Relaxed structures from a DFT study of SiCl4 adsorbed on bare Ni(111)

They can include metastable forms and reference structures, such as a clean host or a free molecule. Learned potentials proposed many of the starting structures, and made any amorphous part.

A slab (Cl4Ni64Si, net moment 50.3 μB), relaxed in r2SCAN+rVV10 with the first 32 atoms held:
69
Lattice="9.8011 0 0 -4.9006 8.488 0 0 0 27" pbc="T T F"
Ni 0 1.415 5
Ni 2.45 1.415 5
Ni 4.901 1.415 5
Ni 7.351 1.415 5
Ni -1.225 3.537 5
Ni 1.225 3.537 5
Ni 3.675 3.537 5
Ni 6.126 3.537 5
Ni -2.45 5.659 5
Ni 0 5.659 5
Ni 2.45 5.659 5
Ni 4.901 5.659 5
Ni -3.675 7.781 5
Ni -1.225 7.781 5
Ni 1.225 7.781 5
Ni 3.675 7.781 5
Ni 1.225 0.707 7.001
Ni 3.675 0.707 7.001
Ni 6.126 0.707 7.001
Ni 8.576 0.707 7.001
Ni 0 2.829 7.001
Ni 2.45 2.829 7.001
Ni 4.901 2.829 7.001
Ni 7.351 2.829 7.001
Ni -1.225 4.951 7.001
Ni 1.225 4.951 7.001
Ni 3.675 4.951 7.001
Ni 6.126 4.951 7.001
Ni -2.45 7.073 7.001
Ni 0 7.073 7.001
Ni 2.45 7.073 7.001
Ni 4.901 7.073 7.001
Ni -1.212 2.114 8.989
Ni 1.238 2.115 8.992
Ni 3.688 2.114 8.989
Ni 6.138 2.115 8.991
Ni -2.438 4.237 8.989
Ni 0.015 4.238 9.004
Ni 2.461 4.237 9.004
Ni 4.913 4.237 8.989
Ni -3.663 6.36 8.987
Ni -1.212 6.359 8.992
Ni 1.238 6.356 9.004
Ni 3.688 6.358 8.991
Ni -4.887 8.48 8.986
Ni -2.439 8.48 8.987
Ni 0.012 8.48 8.989
Ni 2.463 8.48 8.989
Ni 0.016 1.398 10.97
Ni 2.474 1.397 10.97
Ni 4.922 1.403 10.978
Ni 7.37 1.404 10.977
Ni -1.213 3.52 10.973
Ni 1.245 3.518 11.001
Ni 3.703 3.52 10.973
Ni 6.146 3.524 10.978
Ni -2.437 5.646 10.97
Ni 4.927 5.646 10.97
Ni 0.014 5.651 11
Ni 2.477 5.651 11
Ni -3.656 7.769 10.975
Ni -1.208 7.775 10.97
Ni 1.245 7.778 10.972
Ni 3.698 7.775 10.97
Cl 1.237 3.046 14.048
Cl -0.419 5.909 14.043
Cl 2.888 5.911 14.054
Si 1.233 4.955 14.73
Cl 1.227 4.955 16.749

A slab (Cl4Ni64Si, net moment 48.8 μB), relaxed in r2SCAN+rVV10 with the first 32 atoms held:
69
Lattice="9.8011 0 0 -4.9006 8.488 0 0 0 27" pbc="T T F"
Ni 0 1.415 5
Ni 2.45 1.415 5
Ni 4.901 1.415 5
Ni 7.351 1.415 5
Ni -1.225 3.537 5
Ni 1.225 3.537 5
Ni 3.675 3.537 5
Ni 6.126 3.537 5
Ni -2.45 5.659 5
Ni 0 5.659 5
Ni 2.45 5.659 5
Ni 4.901 5.659 5
Ni -3.675 7.781 5
Ni -1.225 7.781 5
Ni 1.225 7.781 5
Ni 3.675 7.781 5
Ni 1.225 0.707 7.001
Ni 3.675 0.707 7.001
Ni 6.126 0.707 7.001
Ni 8.576 0.707 7.001
Ni 0 2.829 7.001
Ni 2.45 2.829 7.001
Ni 4.901 2.829 7.001
Ni 7.351 2.829 7.001
Ni -1.225 4.951 7.001
Ni 1.225 4.951 7.001
Ni 3.675 4.951 7.001
Ni 6.126 4.951 7.001
Ni -2.45 7.073 7.001
Ni 0 7.073 7.001
Ni 2.45 7.073 7.001
Ni 4.901 7.073 7.001
Ni 2.467 0.006 9.02
Ni 4.909 0.004 8.994
Ni 7.371 0.002 8.994
Ni -1.217 2.109 8.995
Ni 1.241 2.117 8.984
Ni 3.689 2.114 9.008
Ni 6.134 2.115 8.987
Ni 0.028 4.236 9.036
Ni 2.465 4.234 8.985
Ni 4.898 4.227 9.032
Ni 7.352 4.234 8.991
Ni -3.666 6.356 8.979
Ni -1.201 6.354 8.997
Ni 1.233 6.358 8.975
Ni 3.686 6.362 8.962
Ni 4.902 8.476 8.988
Ni -1.2 3.533 10.949
Ni 1.233 7.78 10.943
Ni -0.006 1.375 10.956
Ni 2.458 1.353 11.013
Ni 4.934 1.383 11.016
Ni 7.383 1.404 11.027
Ni 1.216 3.522 11.005
Ni 3.699 3.555 11.014
Ni 6.143 3.555 11.019
Ni -2.443 5.66 10.959
Ni 2.501 5.656 10.952
Ni 4.931 5.67 10.974
Ni -3.669 7.754 10.972
Ni -1.224 7.766 10.966
Ni 3.693 7.758 10.995
Ni -0.003 5.644 11.09
Si 1.832 6.708 12.723
Cl 6.161 2.179 12.826
Cl 2.445 2.765 12.793
Cl 0.121 5.724 13.586
Cl 2.843 7.346 14.39

A slab (Cl4Ni64Si, net moment 39.6 μB), relaxed in rev-vdW-DF2 with the first 32 atoms held:
69
Lattice="9.8913 0 0 -4.9457 8.5661 0 0 0 27.2484" pbc="T T F"
Ni 0 1.428 5.046
Ni 2.472 1.428 5.046
Ni 4.946 1.428 5.046
Ni 7.419 1.428 5.046
Ni -1.236 3.57 5.046
Ni 1.236 3.57 5.046
Ni 3.709 3.57 5.046
Ni 6.182 3.57 5.046
Ni -2.473 5.711 5.046
Ni 0 5.711 5.046
Ni 2.473 5.711 5.046
Ni 4.946 5.711 5.046
Ni -3.709 7.853 5.046
Ni -1.236 7.853 5.046
Ni 1.236 7.853 5.046
Ni 3.709 7.853 5.046
Ni 1.236 0.714 7.065
Ni 3.709 0.714 7.065
Ni 6.182 0.714 7.065
Ni 8.655 0.714 7.065
Ni 0 2.855 7.065
Ni 2.472 2.855 7.065
Ni 4.946 2.855 7.065
Ni 7.419 2.855 7.065
Ni -1.236 4.997 7.065
Ni 1.236 4.997 7.065
Ni 3.709 4.997 7.065
Ni 6.182 4.997 7.065
Ni -2.473 7.138 7.065
Ni 0 7.138 7.065
Ni 2.473 7.138 7.065
Ni 4.946 7.138 7.065
Ni -1.233 2.139 9.077
Ni 1.24 2.14 9.078
Ni 3.713 2.139 9.077
Ni 6.186 2.139 9.079
Ni -2.469 4.281 9.077
Ni 0.005 4.281 9.084
Ni 2.475 4.281 9.084
Ni 4.949 4.281 9.077
Ni -3.706 6.423 9.076
Ni -1.232 6.422 9.078
Ni 1.24 6.421 9.083
Ni 3.712 6.422 9.078
Ni -4.941 8.563 9.076
Ni -2.47 8.563 9.076
Ni 0.003 8.564 9.077
Ni 2.477 8.564 9.077
Ni 0.001 1.423 11.072
Ni 2.478 1.423 11.072
Ni 4.949 1.426 11.078
Ni 7.421 1.426 11.078
Ni -1.238 3.565 11.073
Ni 1.239 3.563 11.086
Ni 3.717 3.565 11.074
Ni 6.185 3.567 11.078
Ni -2.473 5.708 11.072
Ni -0.001 5.711 11.084
Ni 2.479 5.711 11.085
Ni 4.952 5.708 11.072
Ni -3.706 7.85 11.077
Ni -1.235 7.854 11.072
Ni 1.239 7.855 11.073
Ni 3.714 7.854 11.072
Cl 1.221 3.108 14.289
Cl -0.45 5.987 14.293
Cl 2.879 5.995 14.285
Si 1.218 5.03 14.973
Cl 1.223 5.031 17.008

A slab (Cl4Ni64Si, net moment 39.7 μB), relaxed in vdW-DF2 with the first 32 atoms held:
69
Lattice="10.2343 0 0 -5.1172 8.8632 0 0 0 28.1934" pbc="T T F"
Ni 0 1.478 5.221
Ni 2.558 1.478 5.221
Ni 5.118 1.478 5.221
Ni 7.676 1.478 5.221
Ni -1.279 3.693 5.221
Ni 1.279 3.693 5.221
Ni 3.837 3.693 5.221
Ni 6.397 3.693 5.221
Ni -2.558 5.909 5.221
Ni 0 5.909 5.221
Ni 2.558 5.909 5.221
Ni 5.118 5.909 5.221
Ni -3.837 8.125 5.221
Ni -1.279 8.125 5.221
Ni 1.279 8.125 5.221
Ni 3.837 8.125 5.221
Ni 1.279 0.738 7.31
Ni 3.837 0.738 7.31
Ni 6.397 0.738 7.31
Ni 8.955 0.738 7.31
Ni 0 2.954 7.31
Ni 2.558 2.954 7.31
Ni 5.118 2.954 7.31
Ni 7.676 2.954 7.31
Ni -1.279 5.17 7.31
Ni 1.279 5.17 7.31
Ni 3.837 5.17 7.31
Ni 6.397 5.17 7.31
Ni -2.558 7.386 7.31
Ni 0 7.386 7.31
Ni 2.558 7.386 7.31
Ni 5.118 7.386 7.31
Ni 0 0 9.392
Ni 2.557 0 9.392
Ni 5.116 0 9.392
Ni 7.676 0 9.392
Ni -1.28 2.215 9.393
Ni 1.279 2.215 9.392
Ni 3.837 2.216 9.392
Ni 6.396 2.216 9.394
Ni -2.559 4.432 9.393
Ni 0 4.432 9.395
Ni 2.558 4.432 9.394
Ni 5.117 4.432 9.392
Ni -3.838 6.648 9.392
Ni -1.28 6.648 9.392
Ni 1.279 6.647 9.394
Ni 3.838 6.648 9.392
Ni -0.004 1.477 11.46
Ni 2.557 1.477 11.46
Ni 5.114 1.479 11.463
Ni 7.673 1.479 11.463
Ni -1.285 3.693 11.459
Ni 1.276 3.692 11.462
Ni 3.837 3.693 11.459
Ni 6.393 3.694 11.463
Ni -2.563 5.91 11.46
Ni -0.005 5.912 11.462
Ni 2.558 5.912 11.461
Ni 5.116 5.91 11.459
Ni -3.841 8.126 11.463
Ni -1.283 8.128 11.46
Ni 1.276 8.129 11.459
Ni 3.836 8.128 11.459
Cl 1.301 3.244 15.017
Cl -0.372 6.161 15.02
Cl 2.99 6.151 15.015
Si 1.308 5.186 15.708
Cl 1.311 5.185 17.764

A slab (Cl4Ni64Si, net moment 38.9 μB), relaxed in rev-vdW-DF2 with the first 32 atoms held:
69
Lattice="9.8913 0 0 -4.9457 8.5661 0 0 0 27.2484" pbc="T T F"
Ni 0 1.428 5.046
Ni 2.472 1.428 5.046
Ni 4.946 1.428 5.046
Ni 7.419 1.428 5.046
Ni -1.236 3.57 5.046
Ni 1.236 3.57 5.046
Ni 3.709 3.57 5.046
Ni 6.182 3.57 5.046
Ni -2.473 5.711 5.046
Ni 0 5.711 5.046
Ni 2.473 5.711 5.046
Ni 4.946 5.711 5.046
Ni -3.709 7.853 5.046
Ni -1.236 7.853 5.046
Ni 1.236 7.853 5.046
Ni 3.709 7.853 5.046
Ni 1.236 0.714 7.065
Ni 3.709 0.714 7.065
Ni 6.182 0.714 7.065
Ni 8.655 0.714 7.065
Ni 0 2.855 7.065
Ni 2.472 2.855 7.065
Ni 4.946 2.855 7.065
Ni 7.419 2.855 7.065
Ni -1.236 4.997 7.065
Ni 1.236 4.997 7.065
Ni 3.709 4.997 7.065
Ni 6.182 4.997 7.065
Ni -2.473 7.138 7.065
Ni 0 7.138 7.065
Ni 2.473 7.138 7.065
Ni 4.946 7.138 7.065
Ni 2.48 0.011 9.092
Ni 4.95 0.008 9.082
Ni 7.427 0.004 9.088
Ni 1.246 2.14 9.078
Ni 3.719 2.133 9.097
Ni 6.185 2.139 9.078
Ni 8.654 2.133 9.081
Ni 0.023 4.275 9.095
Ni 2.482 4.274 9.075
Ni 4.941 4.268 9.107
Ni 7.414 4.277 9.079
Ni -3.704 6.419 9.066
Ni -1.224 6.42 9.07
Ni 1.239 6.422 9.054
Ni 3.715 6.422 9.066
Ni 4.947 8.557 9.073
Ni -0.013 1.4 11.047
Ni -1.217 3.587 11.048
Ni 2.468 1.362 11.119
Ni 4.964 1.39 11.115
Ni 7.452 1.419 11.125
Ni 1.203 3.574 11.114
Ni 3.724 3.601 11.11
Ni 6.203 3.604 11.124
Ni -2.461 5.72 11.061
Ni -0.006 5.716 11.092
Ni 2.493 5.71 11.078
Ni 4.968 5.726 11.061
Ni -3.708 7.828 11.068
Ni -1.24 7.831 11.062
Ni 1.227 7.84 11.084
Ni 3.73 7.84 11.099
Cl 6.203 2.186 12.892
Cl 2.462 2.809 12.853
Si 1.857 6.771 12.89
Cl 0.486 5.939 14.224
Cl 3.284 7.611 14.168

A slab (Cl4Ni64Si, net moment 39.5 μB), relaxed in vdW-DF2 with the first 32 atoms held:
69
Lattice="10.2343 0 0 -5.1172 8.8632 0 0 0 28.1934" pbc="T T F"
Ni 0 1.478 5.221
Ni 2.558 1.478 5.221
Ni 5.118 1.478 5.221
Ni 7.676 1.478 5.221
Ni -1.279 3.693 5.221
Ni 1.279 3.693 5.221
Ni 3.837 3.693 5.221
Ni 6.397 3.693 5.221
Ni -2.558 5.909 5.221
Ni 0 5.909 5.221
Ni 2.558 5.909 5.221
Ni 5.118 5.909 5.221
Ni -3.837 8.125 5.221
Ni -1.279 8.125 5.221
Ni 1.279 8.125 5.221
Ni 3.837 8.125 5.221
Ni 1.279 0.738 7.31
Ni 3.837 0.738 7.31
Ni 6.397 0.738 7.31
Ni 8.955 0.738 7.31
Ni 0 2.954 7.31
Ni 2.558 2.954 7.31
Ni 5.118 2.954 7.31
Ni 7.676 2.954 7.31
Ni -1.279 5.17 7.31
Ni 1.279 5.17 7.31
Ni 3.837 5.17 7.31
Ni 6.397 5.17 7.31
Ni -2.558 7.386 7.31
Ni 0 7.386 7.31
Ni 2.558 7.386 7.31
Ni 5.118 7.386 7.31
Ni 2.567 0.021 9.413
Ni 5.126 0.008 9.411
Ni 7.674 0.005 9.408
Ni 1.291 2.219 9.39
Ni 3.846 2.209 9.418
Ni 6.394 2.214 9.39
Ni 8.948 2.204 9.393
Ni 0.024 4.42 9.406
Ni 2.567 4.434 9.401
Ni 5.106 4.414 9.433
Ni 7.662 4.425 9.393
Ni -1.272 6.646 9.372
Ni 1.283 6.649 9.37
Ni 3.834 6.641 9.379
Ni 6.396 6.645 9.374
Ni 5.118 8.857 9.376
Ni -0.02 1.45 11.417
Ni -1.264 3.714 11.418
Ni -2.557 5.922 11.439
Ni -0.031 5.908 11.443
Ni 5.135 5.933 11.441
Ni -3.84 8.101 11.448
Ni -1.29 8.099 11.442
Ni 3.871 8.124 11.449
Ni 2.551 1.399 11.512
Ni 5.139 1.425 11.498
Ni 7.709 1.469 11.509
Ni 1.229 3.707 11.497
Ni 3.85 3.748 11.494
Ni 6.412 3.738 11.518
Ni 2.567 5.934 11.514
Ni 1.268 8.093 11.521
Cl 2.541 2.903 13.333
Cl 6.414 2.28 13.386
Si 1.914 7.01 13.386
Cl 0.508 6.165 14.72
Cl 3.346 7.848 14.697
